Relaxed structures from a DFT study of interstitial Pt at the coherent twin boundary on (111) in Si (Fd-3m)

They can include metastable forms, forms that only their symmetry keeps from distorting, and reference structures, such as a clean host or a free molecule. Many lattices were held, and may come from another functional. Learned potentials proposed many of the starting structures, and made any amorphous part.

A periodic cell with the fault and a point defect at one site (1 Pt and 288 Si atoms), relaxed in r2SCAN:
289
Lattice="11.54 -6.6626 0 0 13.3252 0 0 0 37.7229" pbc="T T T"
Si 5.773 -3.332 -0.002
Si 9.618 -3.33 0.001
Si 7.697 0 -0.003
Si 11.539 0.008 -0.002
Si 5.767 3.333 0.001
Si 9.612 3.331 -0.003
Si 3.846 6.67 -0.003
Si 7.688 6.663 -0.003
Si 1.923 9.999 0.001
Si 0.002 0.004 2.344
Si 3.845 0.004 2.344
Si 1.923 3.332 2.344
Si 5.771 -3.33 2.351
Si 9.617 -3.329 2.354
Si 7.695 0.001 2.351
Si 5.769 3.333 2.354
Si 9.614 3.332 2.351
Si -0.001 6.668 2.351
Si 3.847 6.668 2.351
Si 7.691 6.664 2.351
Si 1.923 9.997 2.354
Si 7.694 -4.44 3.136
Si 1.923 -1.106 3.132
Si 5.769 -1.107 3.129
Si 9.618 -1.108 3.136
Si 0.001 2.223 3.133
Si 3.845 2.223 3.133
Si 7.693 2.222 3.136
Si 1.923 5.554 3.129
Si 5.769 5.555 3.136
Si 9.617 5.555 3.129
Si -0.001 8.887 3.136
Si 3.847 8.887 3.136
Si 7.693 -4.44 5.489
Si 1.923 -1.107 5.487
Si 5.769 -1.108 5.484
Si 9.617 -1.108 5.489
Si 0 2.222 5.487
Si 3.845 2.223 5.487
Si 7.693 2.222 5.489
Si 1.923 5.553 5.485
Si 5.769 5.554 5.489
Si 9.617 5.555 5.484
Si -0.001 8.886 5.489
Si 3.846 8.886 5.489
Si 9.617 -5.55 6.27
Si 3.846 -2.218 6.27
Si 7.692 -2.218 6.269
Si 1.923 1.113 6.271
Si 5.769 1.112 6.27
Si 9.616 1.113 6.271
Si 0 4.444 6.27
Si 3.846 4.444 6.27
Si 7.694 4.444 6.269
Si 1.923 7.775 6.269
Si 5.77 7.775 6.271
Si 0 11.107 6.27
Si 9.616 -5.551 8.622
Si 3.846 -2.219 8.622
Si 7.692 -2.219 8.621
Si 1.922 1.112 8.623
Si 5.768 1.112 8.622
Si 9.616 1.112 8.623
Si -0.001 4.443 8.622
Si 3.845 4.443 8.622
Si 7.693 4.444 8.621
Si 11.539 4.444 8.622
Si 1.922 7.774 8.621
Si 5.769 7.775 8.623
Si 5.769 -3.329 9.409
Si 9.615 -3.329 9.408
Si -0.001 0.002 9.409
Si 3.846 0.002 9.409
Si 7.692 0.002 9.409
Si 1.922 3.333 9.409
Si 5.769 3.333 9.408
Si 9.616 3.333 9.409
Si -0.001 6.664 9.409
Si 3.846 6.664 9.409
Si 7.693 6.664 9.409
Si 1.922 9.996 9.408
Si 11.538 -6.661 11.782
Si 5.768 -3.33 11.782
Si 9.615 -3.33 11.781
Si 3.845 0.001 11.782
Si 7.692 0.001 11.781
Si 11.539 0.001 11.782
Si 1.922 3.333 11.782
Si 5.769 3.333 11.781
Si 9.615 3.333 11.782
Si 3.845 6.664 11.782
Si 7.692 6.664 11.782
Si 1.922 9.995 11.781
Si 9.615 -5.551 12.568
Si 3.845 -2.22 12.568
Si 7.692 -2.22 12.568
Si 11.538 -2.22 12.568
Si 1.922 1.112 12.567
Si 5.768 1.112 12.568
Si 9.615 1.112 12.568
Si 3.845 4.443 12.568
Si 7.692 4.443 12.568
Si 11.539 4.443 12.568
Si 1.922 7.774 12.568
Si 5.768 7.774 12.568
Si 9.615 -5.551 14.92
Si 3.845 -2.22 14.92
Si 7.692 -2.22 14.92
Si 11.538 -2.22 14.92
Si 1.922 1.111 14.919
Si 5.768 1.112 14.92
Si 9.615 1.111 14.92
Si 3.845 4.443 14.92
Si 7.692 4.443 14.92
Si 11.539 4.443 14.92
Si 1.922 7.774 14.92
Si 5.768 7.774 14.92
Si 7.691 -4.441 15.703
Si 1.922 -1.109 15.702
Si 5.768 -1.109 15.703
Si 9.615 -1.109 15.703
Si -0.001 2.221 15.702
Si 3.844 2.221 15.702
Si 7.692 2.222 15.703
Si 11.538 2.221 15.703
Si 1.922 5.553 15.703
Si 5.768 5.553 15.703
Si 9.615 5.553 15.703
Si 3.845 8.884 15.703
Si 7.692 -4.441 18.057
Si 1.922 -1.109 18.056
Si 5.768 -1.11 18.057
Si 9.615 -1.11 18.057
Si 0 2.221 18.056
Si 3.844 2.221 18.056
Si 7.692 2.221 18.057
Si 11.538 2.221 18.057
Si 1.922 5.552 18.057
Si 5.768 5.553 18.057
Si 9.616 5.553 18.057
Si 3.845 8.884 18.057
Si 11.538 -6.662 18.842
Si 5.768 -3.331 18.841
Si 9.616 -3.332 18.838
Si 3.845 0 18.842
Si 7.691 0 18.841
Si 11.538 0 18.841
Si 1.922 3.331 18.842
Si 5.767 3.331 18.838
Si 9.615 3.332 18.841
Si 3.845 6.663 18.841
Si 7.692 6.663 18.841
Si 1.922 9.996 18.838
Si 11.539 -6.662 21.197
Si 5.768 -3.33 21.195
Si 9.618 -3.333 21.191
Si 3.845 0 21.197
Si 7.691 0 21.195
Si 1.922 3.331 21.197
Si 5.766 3.33 21.191
Si 9.615 3.332 21.195
Si -0.001 6.662 21.195
Si 3.844 6.662 21.195
Si 7.692 6.663 21.195
Si 1.922 9.997 21.191
Si 9.615 -5.551 21.98
Si 7.696 -2.223 21.973
Si 11.538 -2.222 21.98
Si 1.922 1.11 21.983
Si 5.768 1.111 21.98
Si 9.615 1.111 21.975
Si 3.845 4.441 21.98
Si 7.687 4.439 21.973
Si 1.921 7.778 21.973
Si 5.768 7.773 21.975
Si -0.001 11.105 21.98
Si 3.844 11.105 21.98
Si 9.615 -5.551 24.335
Si 3.844 -2.22 24.335
Si 7.699 -2.225 24.325
Si 11.538 -2.221 24.335
Si 1.921 1.111 24.339
Si 5.767 1.112 24.335
Si 9.615 1.111 24.328
Si 3.845 4.442 24.335
Si 7.683 4.438 24.325
Si 11.539 4.443 24.335
Si 1.921 7.783 24.325
Si 5.768 7.774 24.328
Si 1.921 -1.109 25.127
Si 5.778 -1.116 25.099
Si 9.616 -1.107 25.116
Si -0.001 2.221 25.126
Si 3.843 2.221 25.126
Si 7.693 2.219 25.116
Si 11.535 2.221 25.116
Si 9.604 5.547 25.099
Si 1.921 5.565 25.099
Si 5.767 5.556 25.116
Si 3.848 8.884 25.116
Si 7.689 8.881 25.116
Si 5.788 -1.121 27.445
Si 9.594 5.542 27.445
Si 1.921 5.578 27.445
Si 1.921 -1.103 27.482
Si 9.617 -1.102 27.469
Si 0.003 2.219 27.481
Si 3.84 2.22 27.481
Si 7.696 2.217 27.469
Si 11.531 2.221 27.47
Si 5.766 5.56 27.469
Si 3.851 8.883 27.469
Si 7.686 8.88 27.469
Si 9.611 -3.328 28.235
Si 3.876 -0.017 28.242
Si 5.771 3.335 28.236
Si 1.921 3.37 28.241
Si 11.505 6.645 28.241
Si 1.921 9.991 28.236
Si 5.77 -3.328 28.264
Si 7.691 -0.002 28.264
Si 9.612 3.334 28.264
Si 0 6.665 28.264
Si 3.842 6.666 28.264
Si 7.691 6.661 28.264
Si 9.572 -3.307 30.599
Si 3.975 -0.075 30.6
Si 7.702 0.005 30.642
Si 11.533 0.007 30.643
Si 9.611 3.324 30.643
Si 5.807 3.356 30.599
Si 1.919 3.486 30.599
Si 11.406 6.589 30.599
Si 3.853 6.673 30.643
Si 7.681 6.666 30.643
Si 1.919 9.948 30.6
Si 5.77 9.989 30.643
Pt 1.921 1.113 30.856
Si 9.617 -1.106 31.427
Si 7.694 2.22 31.427
Si 11.533 2.221 31.427
Si 5.767 5.558 31.428
Si 3.848 8.887 31.427
Si 7.687 8.882 31.427
Si 11.434 -4.379 31.46
Si 5.828 -1.141 31.478
Si 3.948 2.282 31.461
Si 9.556 5.521 31.478
Si 1.924 5.622 31.478
Si 1.922 12.096 31.46
Si 7.69 -4.438 33.784
Si 11.515 -4.426 33.804
Si 5.771 -1.109 33.822
Si 9.613 -1.108 33.785
Si 3.868 2.236 33.804
Si 7.693 2.224 33.785
Si 11.539 2.221 33.785
Si 1.922 5.557 33.822
Si 5.77 5.555 33.785
Si 9.612 5.553 33.822
Si 3.845 8.884 33.785
Si 1.921 12.191 33.804
Si 1.921 1.113 34.54
Si 9.605 -5.546 34.591
Si 7.698 -2.222 34.583
Si 11.53 -2.212 34.59
Si 5.778 1.117 34.591
Si 9.615 1.113 34.57
Si 7.686 4.44 34.583
Si 11.536 4.434 34.591
Si 3.853 4.451 34.591
Si 1.922 7.782 34.583
Si 5.768 7.776 34.57
Si 3.846 11.097 34.59
Si 3.85 -2.222 36.942
Si 7.697 -2.221 36.938
Si 11.538 -2.213 36.942
Si 1.922 1.113 36.905
Si 5.774 1.111 36.942
Si 9.616 1.113 36.928
Si 3.847 4.449 36.942
Si 7.688 4.442 36.938
Si 11.535 4.441 36.942
Si 1.922 7.781 36.938
Si 5.769 7.776 36.928
Si 9.61 7.774 36.942
Si 0.002 0.005 37.71
Si 3.843 0.004 37.71
Si 1.922 3.33 37.71

A periodic cell with the fault and a point defect at one site (1 Pt and 288 Si atoms), relaxed in r2SCAN:
289
Lattice="11.54 -6.6626 0 0 13.3252 0 0 0 37.7229" pbc="T T T"
Si 5.773 -3.332 2.329
Si 9.612 -3.325 2.317
Si 0.002 -0.001 2.327
Si 3.852 -0.002 2.327
Si 7.695 0.001 2.329
Si 1.926 3.334 2.327
Si 5.783 3.337 2.316
Si 9.626 3.333 2.324
Si 0.002 6.663 2.329
Si 3.85 6.661 2.329
Si 7.701 6.666 2.324
Si 1.928 9.984 2.317
Si 7.697 -4.44 3.114
Si 11.532 -4.435 3.093
Si 5.773 -1.113 3.116
Si 9.618 -1.109 3.113
Si 3.861 2.227 3.094
Si 7.704 2.225 3.104
Si 1.925 5.553 3.116
Si 5.78 5.556 3.104
Si 9.62 5.552 3.115
Si 0.005 8.883 3.114
Si 3.851 8.881 3.113
Si 1.927 12.202 3.094
Si 11.527 -4.43 5.442
Si 3.887 2.242 5.442
Si 1.929 12.194 5.442
Si 7.699 -4.44 5.47
Si 5.774 -1.115 5.471
Si 9.618 -1.108 5.468
Si 7.709 2.226 5.455
Si 9.617 5.549 5.471
Si 1.923 5.553 5.471
Si 5.785 5.559 5.455
Si 0.007 8.884 5.47
Si 3.852 8.88 5.468
Si 1.943 1.12 6.113
Si 5.796 1.112 6.235
Si 3.863 4.459 6.235
Si 7.698 -2.221 6.259
Si 11.538 -2.219 6.258
Si 9.623 1.112 6.255
Si 7.694 4.44 6.259
Si 1.928 7.773 6.259
Si 5.777 7.774 6.255
Si 9.62 7.769 6.255
Si 0.001 11.105 6.255
Si 3.849 11.098 6.259
Si 1.832 1.052 8.399
Si 7.682 -2.224 8.615
Si 11.496 -2.218 8.616
Si 5.801 1.106 8.582
Si 9.616 1.106 8.61
Si 7.675 4.427 8.616
Si 11.516 4.422 8.611
Si 3.862 4.466 8.582
Si 1.918 7.759 8.615
Si 5.769 7.769 8.61
Si 9.591 7.756 8.611
Si 3.831 11.059 8.617
Si 3.912 -0.049 9.311
Si 1.917 3.41 9.316
Si 9.593 -3.351 9.407
Si 7.703 -0.005 9.404
Si 11.529 -0.001 9.406
Si 5.748 3.315 9.404
Si 9.597 3.318 9.404
Si 7.675 6.647 9.404
Si 11.51 6.641 9.381
Si 3.851 6.669 9.404
Si 1.898 9.978 9.407
Si 5.767 9.98 9.406
Pt 2.54 1.463 10.594
Si 9.593 -3.352 11.779
Si 7.703 -0.005 11.782
Si 11.529 -0.002 11.781
Si 5.748 3.315 11.783
Si 9.597 3.317 11.782
Si 7.675 6.646 11.782
Si 11.51 6.641 11.806
Si 3.851 6.668 11.782
Si 1.897 9.977 11.779
Si 5.767 9.979 11.781
Si 3.912 -0.05 11.873
Si 1.917 3.41 11.869
Si 7.682 -2.224 12.572
Si 11.496 -2.219 12.57
Si 5.8 1.105 12.605
Si 9.616 1.106 12.576
Si 7.675 4.427 12.57
Si 11.515 4.421 12.575
Si 3.861 4.465 12.604
Si 1.918 7.759 12.571
Si 5.769 7.769 12.576
Si 9.59 7.756 12.575
Si 3.831 11.058 12.569
Si 1.832 1.051 12.787
Si 7.697 -2.222 14.927
Si 11.537 -2.221 14.928
Si 9.623 1.111 14.931
Si 7.694 4.438 14.928
Si 1.927 7.772 14.927
Si 5.776 7.773 14.932
Si 9.619 7.768 14.932
Si 0 11.104 14.932
Si 3.849 11.097 14.927
Si 5.795 1.11 14.951
Si 3.862 4.458 14.951
Si 1.942 1.119 15.074
Si 7.699 -4.441 15.716
Si 11.526 -4.431 15.745
Si 5.773 -1.117 15.715
Si 9.618 -1.109 15.718
Si 3.887 2.241 15.744
Si 7.709 2.225 15.731
Si 9.616 5.548 15.715
Si 1.923 5.552 15.715
Si 5.784 5.558 15.731
Si 0.006 8.882 15.716
Si 3.851 8.879 15.718
Si 1.929 12.193 15.744
Si 7.696 -4.442 18.072
Si 11.531 -4.438 18.093
Si 5.772 -1.115 18.07
Si 9.617 -1.111 18.073
Si 3.86 2.225 18.093
Si 7.702 2.222 18.082
Si 9.619 5.549 18.072
Si 1.924 5.551 18.071
Si 5.779 5.554 18.082
Si 0.004 8.88 18.072
Si 3.849 8.879 18.073
Si 1.926 12.199 18.093
Si 9.61 -3.328 18.869
Si 3.851 -0.004 18.859
Si 7.694 -0.002 18.857
Si 1.925 3.332 18.859
Si 5.782 3.334 18.87
Si 9.625 3.331 18.862
Si 0.001 6.66 18.857
Si 3.849 6.659 18.857
Si 7.7 6.664 18.862
Si 1.927 9.981 18.869
Si 5.772 9.99 18.857
Si 0.001 13.322 18.859
Si 5.772 -3.334 21.212
Si 9.615 -3.33 21.22
Si 3.85 -0.003 21.213
Si 7.695 -0.002 21.211
Si 1.926 3.331 21.213
Si 5.777 3.332 21.221
Si 9.622 3.331 21.215
Si 0.002 6.661 21.212
Si 3.849 6.66 21.211
Si 7.698 6.663 21.215
Si 1.926 9.987 21.22
Si 0.002 13.323 21.213
Si 9.62 -5.553 21.998
Si 3.85 -2.224 21.996
Si 7.692 -2.221 21.999
Si 1.926 1.109 21.994
Si 5.773 1.109 21.997
Si 9.619 1.108 21.995
Si 0.002 4.441 21.996
Si 3.849 4.44 21.997
Si 7.7 4.442 21.999
Si 1.926 7.767 21.999
Si 5.772 7.771 21.995
Si 0.004 11.102 21.998
Si 3.85 -2.222 24.349
Si 1.926 1.109 24.348
Si 5.773 1.109 24.35
Si 9.619 1.109 24.348
Si 0.003 4.441 24.349
Si 3.849 4.441 24.35
Si 5.773 7.772 24.348
Si 9.62 -5.553 24.351
Si 7.694 -2.221 24.352
Si 7.698 4.442 24.351
Si 1.926 7.77 24.352
Si 0.004 11.103 24.351
Si 7.696 -4.443 25.131
Si 1.927 -1.111 25.131
Si 5.772 -1.111 25.133
Si 9.619 -1.112 25.131
Si 0.003 2.22 25.131
Si 3.849 2.22 25.13
Si 7.696 2.22 25.131
Si 1.926 5.55 25.133
Si 5.773 5.551 25.131
Si 9.621 5.552 25.134
Si 0.003 8.882 25.131
Si 3.849 8.882 25.131
Si 7.697 -4.442 27.482
Si 1.927 -1.11 27.482
Si 5.773 -1.11 27.484
Si 9.62 -1.111 27.482
Si 0.004 2.221 27.482
Si 3.85 2.221 27.482
Si 7.697 2.221 27.482
Si 1.927 5.551 27.484
Si 5.774 5.552 27.482
Si 9.621 5.552 27.484
Si 0.004 8.883 27.482
Si 3.85 8.883 27.482
Si 5.773 -3.332 28.269
Si 9.62 -3.332 28.268
Si 0.004 0 28.269
Si 3.85 0 28.269
Si 7.697 0 28.268
Si 1.927 3.33 28.269
Si 5.773 3.331 28.269
Si 9.62 3.331 28.268
Si 0.003 6.662 28.269
Si 3.85 6.662 28.268
Si 7.697 6.662 28.268
Si 1.927 9.994 28.268
Si 5.774 -3.331 30.641
Si 9.621 -3.331 30.641
Si 0.005 0.001 30.641
Si 3.85 0.001 30.64
Si 7.697 0.001 30.64
Si 1.928 3.331 30.64
Si 5.774 3.332 30.641
Si 9.621 3.332 30.64
Si 0.004 6.663 30.641
Si 3.851 6.663 30.64
Si 7.697 6.663 30.64
Si 1.927 9.995 30.641
Si 7.697 -4.441 31.426
Si 1.928 -1.109 31.426
Si 5.774 -1.109 31.425
Si 9.621 -1.11 31.426
Si 0.004 2.222 31.427
Si 3.851 2.222 31.427
Si 7.698 2.222 31.426
Si 1.927 5.552 31.425
Si 5.774 5.553 31.427
Si 9.621 5.553 31.425
Si 0.004 8.884 31.426
Si 3.851 8.884 31.426
Si 7.697 -4.44 33.778
Si 1.929 -1.109 33.778
Si 5.773 -1.109 33.775
Si 9.621 -1.109 33.778
Si 0.005 2.223 33.778
Si 3.851 2.222 33.778
Si 7.698 2.222 33.778
Si 1.928 5.552 33.776
Si 5.775 5.554 33.778
Si 9.622 5.554 33.775
Si 0.004 8.884 33.778
Si 3.851 8.884 33.778
Si 9.622 -5.55 34.558
Si 3.852 -2.22 34.56
Si 7.696 -2.219 34.557
Si 1.928 1.112 34.561
Si 5.775 1.112 34.559
Si 9.621 1.112 34.561
Si 0.005 4.444 34.56
Si 3.851 4.443 34.559
Si 7.7 4.444 34.558
Si 1.928 7.772 34.557
Si 5.774 7.774 34.561
Si 0.005 11.106 34.558
Si 9.622 -5.55 36.91
Si 3.851 -2.221 36.913
Si 7.694 -2.218 36.909
Si 1.928 1.112 36.916
Si 5.775 1.112 36.912
Si 9.621 1.111 36.914
Si 0.004 4.444 36.913
Si 3.851 4.443 36.912
Si 7.702 4.445 36.91
Si 1.927 7.77 36.91
Si 5.774 7.774 36.914
Si 0.006 11.105 36.91
Si 5.774 -3.331 37.698
Si 9.617 -3.327 37.689
Si 0.004 0.001 37.696
Si 3.852 0 37.696
Si 7.697 0.001 37.698
Si 1.928 3.334 37.696
Si 5.779 3.335 37.688
Si 9.624 3.334 37.694
Si 0.004 6.664 37.698
Si 3.851 6.663 37.698
Si 7.7 6.666 37.694
Si 1.928 9.99 37.689

A periodic cell with the fault and a point defect at one site (1 Pt and 288 Si atoms), relaxed in r2SCAN:
289
Lattice="11.54 -6.6626 0 0 13.3252 0 0 0 37.7229" pbc="T T T"
Si 0.003 -0.002 0.003
Si 5.765 -3.328 2.322
Si 9.618 -3.323 2.315
Si 3.859 -0.005 2.316
Si 7.696 -0.002 2.341
Si 1.927 3.34 2.315
Si 5.78 3.334 2.322
Si 9.611 3.323 2.315
Si 0.003 6.653 2.322
Si 3.849 6.661 2.34
Si 7.686 6.657 2.315
Si 1.934 9.986 2.315
Si 0.002 -0.001 2.368
Si 7.692 -4.441 3.081
Si 1.949 -1.125 3.103
Si 5.773 -1.113 3.125
Si 9.621 -1.111 3.124
Si 0.003 2.246 3.103
Si 3.853 2.222 3.081
Si 7.695 2.22 3.124
Si 5.772 5.549 3.124
Si 9.597 5.538 3.102
Si 1.925 5.552 3.124
Si 0.003 8.878 3.081
Si 3.851 8.883 3.124
Si 2.025 -1.169 5.446
Si 0.001 2.335 5.446
Si 3.91 2.256 5.426
Si 9.52 5.494 5.445
Si 0.001 8.81 5.426
Si 7.632 8.918 5.426
Si 5.774 -1.108 5.485
Si 9.617 -1.114 5.484
Si 7.697 2.218 5.484
Si 1.929 5.551 5.484
Si 5.772 5.554 5.484
Si 3.846 8.882 5.484
Pt 0.003 -0.001 6.085
Si 9.483 -5.474 6.296
Si 3.886 -2.241 6.31
Si 7.693 -2.213 6.263
Si 5.782 1.108 6.263
Si 9.611 1.101 6.263
Si 2.061 1.188 6.297
Si 7.66 4.42 6.309
Si 0.004 4.483 6.309
Si 3.853 4.451 6.263
Si 1.932 7.766 6.263
Si 5.761 7.77 6.263
Si 0.002 10.946 6.296
Si 9.581 -5.531 8.646
Si 7.691 -2.221 8.621
Si 1.962 1.132 8.647
Si 5.774 1.113 8.621
Si 9.62 1.106 8.621
Si 3.852 4.442 8.621
Si 1.923 7.769 8.621
Si 5.769 7.776 8.621
Si 0.001 11.062 8.646
Si 3.85 -2.222 8.654
Si 0.002 4.444 8.654
Si 7.693 4.441 8.654
Si 5.776 -3.334 9.424
Si 9.61 -3.318 9.435
Si 0.002 0 9.365
Si 3.864 0 9.436
Si 7.695 0 9.408
Si 1.933 3.345 9.436
Si 5.768 3.329 9.423
Si 9.61 3.317 9.435
Si 0.002 6.667 9.423
Si 3.848 6.663 9.408
Si 7.679 6.663 9.435
Si 1.933 9.98 9.435
Si 5.775 -3.333 11.797
Si 9.617 -3.325 11.804
Si 0.001 0.001 11.758
Si 3.854 -0.001 11.804
Si 7.695 0 11.785
Si 1.926 3.338 11.804
Si 5.768 3.33 11.796
Si 9.614 3.328 11.804
Si 0.002 6.668 11.797
Si 3.848 6.663 11.786
Si 7.689 6.662 11.804
Si 1.929 9.991 11.804
Si 9.622 -5.554 12.571
Si 3.852 -2.223 12.586
Si 7.693 -2.217 12.585
Si 1.921 1.109 12.571
Si 5.775 1.11 12.585
Si 9.615 1.108 12.584
Si 0.001 4.447 12.586
Si 3.849 4.446 12.584
Si 7.69 4.44 12.586
Si 1.927 7.771 12.584
Si 5.767 7.773 12.585
Si 0.001 11.11 12.571
Si 9.621 -5.552 14.926
Si 3.85 -2.22 14.937
Si 7.694 -2.218 14.936
Si 1.923 1.11 14.926
Si 5.774 1.112 14.936
Si 9.617 1.11 14.936
Si 0.002 4.444 14.937
Si 3.85 4.445 14.936
Si 7.694 4.442 14.936
Si 1.926 7.772 14.936
Si 5.769 7.774 14.936
Si 0.002 11.108 14.925
Si 7.696 -4.441 15.711
Si 1.924 -1.109 15.713
Si 5.772 -1.109 15.719
Si 9.618 -1.11 15.72
Si 0.001 2.221 15.714
Si 3.847 2.221 15.711
Si 7.696 2.222 15.72
Si 1.925 5.553 15.719
Si 5.772 5.554 15.72
Si 9.619 5.554 15.714
Si 0.002 8.886 15.711
Si 3.848 8.885 15.72
Si 7.696 -4.441 18.066
Si 1.925 -1.109 18.068
Si 5.772 -1.109 18.072
Si 9.618 -1.109 18.072
Si 0.002 2.222 18.068
Si 3.848 2.222 18.066
Si 7.695 2.222 18.072
Si 1.925 5.554 18.072
Si 5.772 5.554 18.072
Si 9.619 5.554 18.068
Si 0.002 8.886 18.066
Si 3.848 8.885 18.072
Si 5.773 -3.331 18.853
Si 9.619 -3.331 18.853
Si 0.002 0.001 18.852
Si 3.848 0.002 18.852
Si 7.695 0.001 18.855
Si 1.925 3.332 18.852
Si 5.77 3.332 18.853
Si 9.619 3.333 18.853
Si 0.002 6.665 18.853
Si 3.848 6.664 18.855
Si 7.696 6.664 18.853
Si 1.924 9.996 18.852
Si 5.773 -3.331 21.207
Si 9.619 -3.331 21.207
Si 0.002 0.001 21.207
Si 3.848 0.001 21.206
Si 7.695 0.001 21.208
Si 1.925 3.332 21.206
Si 5.771 3.332 21.207
Si 9.619 3.332 21.207
Si 0.002 6.664 21.207
Si 3.848 6.663 21.208
Si 7.696 6.664 21.207
Si 1.925 9.995 21.206
Si 9.619 -5.552 21.991
Si 3.849 -2.22 21.989
Si 7.696 -2.22 21.991
Si 1.925 1.111 21.99
Si 5.771 1.111 21.99
Si 9.618 1.112 21.991
Si 0.002 4.443 21.989
Si 3.848 4.442 21.991
Si 7.695 4.443 21.989
Si 1.925 7.774 21.99
Si 5.772 7.774 21.991
Si 0.002 11.105 21.99
Si 9.619 -5.552 24.344
Si 3.849 -2.221 24.343
Si 7.696 -2.221 24.344
Si 1.925 1.11 24.344
Si 5.772 1.11 24.344
Si 9.619 1.111 24.344
Si 0.002 4.442 24.343
Si 3.849 4.442 24.344
Si 7.695 4.442 24.343
Si 1.926 7.773 24.344
Si 5.772 7.773 24.344
Si 0.002 11.105 24.344
Si 7.695 -4.442 25.127
Si 1.926 -1.111 25.126
Si 5.772 -1.111 25.126
Si 9.619 -1.111 25.126
Si 0.002 2.221 25.126
Si 3.848 2.221 25.126
Si 7.695 2.221 25.127
Si 1.925 5.552 25.126
Si 5.772 5.552 25.127
Si 9.618 5.552 25.126
Si 0.002 8.884 25.126
Si 3.849 8.884 25.126
Si 7.696 -4.443 27.478
Si 1.925 -1.111 27.478
Si 5.772 -1.112 27.478
Si 9.619 -1.111 27.478
Si 0.002 2.22 27.478
Si 3.849 2.22 27.478
Si 7.695 2.22 27.478
Si 1.925 5.551 27.478
Si 5.773 5.551 27.478
Si 9.619 5.551 27.478
Si 0.002 8.883 27.478
Si 3.849 8.883 27.478
Si 5.772 -3.332 28.265
Si 9.619 -3.333 28.265
Si 0.002 -0.001 28.264
Si 3.848 -0.001 28.265
Si 7.695 -0.001 28.263
Si 1.925 3.33 28.265
Si 5.771 3.33 28.265
Si 9.619 3.33 28.265
Si 0.002 6.662 28.265
Si 3.849 6.662 28.263
Si 7.696 6.662 28.265
Si 1.925 9.993 28.265
Si 5.773 -3.333 30.638
Si 9.619 -3.334 30.638
Si 0.002 -0.002 30.636
Si 3.848 -0.002 30.637
Si 7.695 -0.002 30.635
Si 1.925 3.329 30.637
Si 5.771 3.329 30.638
Si 9.619 3.33 30.638
Si 0.002 6.662 30.638
Si 3.849 6.661 30.635
Si 7.696 6.661 30.638
Si 1.925 9.993 30.637
Si 7.696 -4.444 31.427
Si 1.924 -1.112 31.424
Si 5.772 -1.111 31.422
Si 9.618 -1.112 31.422
Si 0.002 2.218 31.424
Si 3.848 2.219 31.427
Si 7.696 2.219 31.422
Si 1.926 5.55 31.422
Si 5.772 5.551 31.422
Si 9.62 5.551 31.424
Si 0.002 8.883 31.427
Si 3.848 8.882 31.422
Si 7.696 -4.444 33.78
Si 1.924 -1.112 33.776
Si 5.772 -1.111 33.773
Si 9.618 -1.114 33.773
Si 0.002 2.217 33.776
Si 3.848 2.218 33.78
Si 7.697 2.219 33.773
Si 1.926 5.549 33.773
Si 5.773 5.551 33.773
Si 9.621 5.551 33.776
Si 0.002 8.882 33.78
Si 3.847 8.881 33.772
Si 9.621 -5.555 34.564
Si 3.848 -2.223 34.553
Si 7.694 -2.221 34.557
Si 1.924 1.107 34.564
Si 5.775 1.109 34.557
Si 9.618 1.106 34.557
Si 0.002 4.439 34.553
Si 3.851 4.441 34.557
Si 7.696 4.44 34.553
Si 1.926 7.768 34.557
Si 5.77 7.772 34.557
Si 0.002 11.104 34.564
Si 9.623 -5.556 36.92
Si 3.847 -2.222 36.905
Si 7.692 -2.22 36.91
Si 1.923 1.107 36.92
Si 5.777 1.11 36.91
Si 9.618 1.103 36.91
Si 0.002 4.437 36.905
Si 3.853 4.443 36.91
Si 7.698 4.441 36.905
Si 1.927 7.766 36.91
Si 5.768 7.773 36.91
Si 0.002 11.106 36.92
Si 5.767 -3.33 37.691
Si 9.615 -3.33 37.688
Si 3.855 -0.001 37.688
Si 7.696 -0.002 37.704
Si 1.93 3.333 37.688
Si 5.778 3.332 37.691
Si 9.618 3.324 37.688
Si 0.003 6.654 37.691
Si 3.849 6.661 37.704
Si 7.691 6.662 37.688
Si 1.927 9.986 37.688
